Relaxed structures: P21/m TaSe3(10-1) on Fm-3m Pt(111)

2 cells of TaSe3(10-1) on 14 of Pt(111), with [010] along [2-31]; the film is strained by +4.7% and +4.5% in the plane and −3.1% along its normal. The learned potential PET-MAD placed the film on the substrate, for up to three pairs of terminations. DFT then relaxed up to 6 Å on each side of the interface, with the rest of the substrate held and the rest of the film rigid, and the same atoms of each slab alone.

The interface (84 Pt, 48 Se and 16 Ta atoms), relaxed in r2SCAN+rVV10:
148
Lattice="-1.3914 7.2298 0 -12.5224 -2.4099 0 0 0 40.96" pbc="T T F"
Pt -11.129 -1.602 6.689
Pt -8.346 -1.602 6.689
Pt -12.521 0.808 6.689
Pt -9.738 0.808 6.689
Pt -6.955 0.808 6.689
Pt -4.172 0.808 6.689
Pt -1.389 0.808 6.689
Pt -11.129 3.218 6.689
Pt -8.346 3.218 6.689
Pt -5.564 3.218 6.689
Pt -2.781 3.218 6.689
Pt -6.955 5.628 6.689
Pt -4.172 5.628 6.689
Pt -1.389 5.628 6.689
Pt -12.521 -0.803 8.98
Pt -9.739 -0.803 8.98
Pt -6.956 -0.803 8.98
Pt -4.173 -0.803 8.98
Pt -11.13 1.607 8.98
Pt -8.347 1.607 8.98
Pt -5.565 1.607 8.98
Pt -2.782 1.607 8.98
Pt -12.521 4.017 8.98
Pt -9.739 4.017 8.98
Pt -6.956 4.017 8.98
Pt -4.173 4.017 8.98
Pt -1.39 4.017 8.98
Pt -2.782 6.427 8.98
Pt -11.131 0 11.232
Pt -8.348 0 11.232
Pt -5.565 0 11.232
Pt -2.783 0 11.232
Pt 0 0 11.232
Pt -12.522 2.41 11.232
Pt -9.74 2.41 11.232
Pt -6.957 2.41 11.232
Pt -4.174 2.41 11.232
Pt -1.391 2.41 11.232
Pt -11.131 4.82 11.232
Pt -8.348 4.82 11.232
Pt -5.565 4.82 11.232
Pt -2.783 4.82 11.232
Pt -1.362 5.653 13.438
Pt -11.096 -1.563 13.457
Pt -8.335 -1.589 13.478
Pt -12.48 0.833 13.457
Pt -9.703 0.82 13.49
Pt -6.937 0.815 13.492
Pt -4.165 0.803 13.496
Pt -1.373 0.827 13.459
Pt -11.102 3.242 13.48
Pt -8.343 3.219 13.495
Pt -5.557 3.196 13.494
Pt -2.761 3.217 13.468
Pt -6.944 5.619 13.468
Pt -4.16 5.624 13.462
Pt -6.906 -0.799 15.707
Pt -12.474 -0.722 15.708
Pt -11.06 1.644 15.738
Pt -2.739 1.617 15.736
Pt -6.905 3.993 15.715
Pt -4.15 3.997 15.691
Pt -12.476 4.104 15.681
Pt -1.358 4.066 15.661
Pt -5.537 6.423 15.73
Pt -2.764 6.453 15.66
Pt -9.729 -0.765 15.795
Pt -8.271 1.617 15.784
Pt -5.528 1.566 15.818
Pt -9.732 4.073 15.767
Pt -12.534 2.64 17.831
Pt -0.187 0.017 17.882
Pt -8.187 4.809 17.933
Pt -8.194 0.002 18.01
Pt -9.57 2.411 17.998
Pt -1.479 2.422 17.977
Pt -5.477 4.842 18.014
Pt -2.826 4.838 17.959
Pt -2.812 0.008 18.064
Pt -10.995 0.085 18.139
Pt -4.128 2.438 18.064
Pt -5.466 -0.013 18.202
Pt -6.787 2.447 18.181
Pt -10.963 4.744 18.28
Se -12.676 1.185 19.653
Se -11.429 -1.933 19.831
Se -8.508 -1.172 20.202
Se -9.504 2.31 20.361
Se -5.641 -0.613 20.643
Se -6.351 2.872 20.665
Ta -10.605 0.135 21.235
Ta -11.255 3.885 21.313
Se -2.969 -0.251 21.712
Se -3.622 3.392 21.737
Se -1.345 5.645 21.724
Se -0.692 1.968 21.835
Ta -5.794 4.84 22.334
Ta -5.084 1.287 22.375
Se -8.282 0.63 22.794
Se -8.95 4.279 22.792
Se -11.308 1.928 23.142
Se -10.549 -1.676 23.216
Ta -0.924 0.098 23.637
Ta -1.614 3.759 23.618
Se -5.549 -0.717 24.124
Se -6.25 2.905 24.165
Se -3.081 1.593 24.281
Se -3.802 5.194 24.263
Ta -8.256 -1.24 24.69
Ta -8.952 2.375 24.69
Se -12.856 -0.286 25.22
Se -13.552 3.329 25.22
Se -10.077 0.25 25.942
Se -10.772 3.865 25.942
Se -7.724 0.776 26.361
Se -8.42 4.391 26.361
Se -4.09 -0.515 27.554
Se -4.786 3.1 27.554
Se -1.741 0.008 27.969
Se -2.436 3.623 27.969
Se -11.472 -1.869 28.695
Se -12.168 1.746 28.695
Ta -3.558 1.503 29.225
Ta -4.254 5.118 29.225
Se -6.267 0.983 29.616
Se -6.962 4.598 29.616
Se -8.747 -1.357 29.656
Se -9.443 2.258 29.656
Ta -10.905 0.107 30.348
Ta -11.6 3.722 30.348
Se -1.309 1.951 30.728
Se -2.005 5.565 30.728
Se -3.638 -0.385 31.092
Se -4.334 3.23 31.092
Ta -6.604 -0.949 31.462
Ta -7.3 2.665 31.462
Se -8.764 0.512 32.124
Se -9.459 4.127 32.124
Se -11.2 -1.825 32.217
Se -11.896 1.79 32.217
Ta -1.399 0.061 32.584
Ta -2.095 3.676 32.584
Se -6.058 1.024 33.111
Se -6.754 4.639 33.111
Se -3.218 1.581 33.865
Se -3.914 5.196 33.865
Se -0.867 2.038 34.283
Se -1.563 5.652 34.283

The strained slab of P21/m TaSe3(10-1) alone (48 Se and 16 Ta atoms), relaxed in r2SCAN+rVV10:
64
Lattice="-1.3914 7.2298 0 -12.5224 -2.4099 0 0 0 28" pbc="T T F"
Se -10.964 -1.765 6.69
Se -11.66 1.85 6.69
Se -8.537 -1.294 7.099
Se -9.232 2.321 7.099
Se -5.803 -0.76 7.822
Se -6.499 2.855 7.822
Ta -10.398 0.22 8.333
Ta -11.094 3.835 8.333
Se -0.614 2.1 8.719
Se -1.309 5.715 8.719
Se -3.098 -0.245 8.813
Se -3.793 3.37 8.813
Ta -5.245 1.22 9.501
Ta -5.941 4.835 9.501
Se -8.175 0.658 9.868
Se -8.87 4.273 9.868
Se -10.496 -1.674 10.209
Se -11.192 1.941 10.209
Ta -0.922 0.162 10.593
Ta -1.618 3.777 10.593
Se -3.075 1.629 11.298
Se -3.77 5.244 11.298
Se -5.562 -0.711 11.36
Se -6.257 2.904 11.359
Ta -8.268 -1.229 11.736
Ta -8.964 2.386 11.736
Se -12.868 -0.275 12.266
Se -13.564 3.34 12.266
Se -10.089 0.261 12.988
Se -10.784 3.876 12.988
Se -7.736 0.787 13.407
Se -8.432 4.402 13.407
Se -4.102 -0.504 14.6
Se -4.798 3.111 14.6
Se -1.753 0.019 15.015
Se -2.448 3.634 15.015
Se -11.484 -1.858 15.741
Se -12.18 1.757 15.741
Ta -3.57 1.514 16.271
Ta -4.266 5.129 16.271
Se -8.759 -1.346 16.702
Se -6.279 0.994 16.662
Se -9.455 2.269 16.702
Se -6.974 4.609 16.662
Ta -10.917 0.118 17.394
Ta -11.612 3.733 17.394
Se -1.321 1.961 17.774
Se -2.017 5.576 17.774
Se -3.65 -0.374 18.137
Se -4.346 3.24 18.137
Ta -6.616 -0.939 18.508
Ta -7.312 2.676 18.508
Se -8.776 0.523 19.17
Se -9.471 4.138 19.17
Se -11.212 -1.814 19.262
Se -11.908 1.801 19.262
Ta -1.411 0.072 19.63
Ta -2.107 3.687 19.63
Se -6.07 1.035 20.157
Se -6.766 4.65 20.157
Se -3.23 1.592 20.911
Se -3.926 5.207 20.911
Se -0.879 2.048 21.329
Se -1.575 5.663 21.329
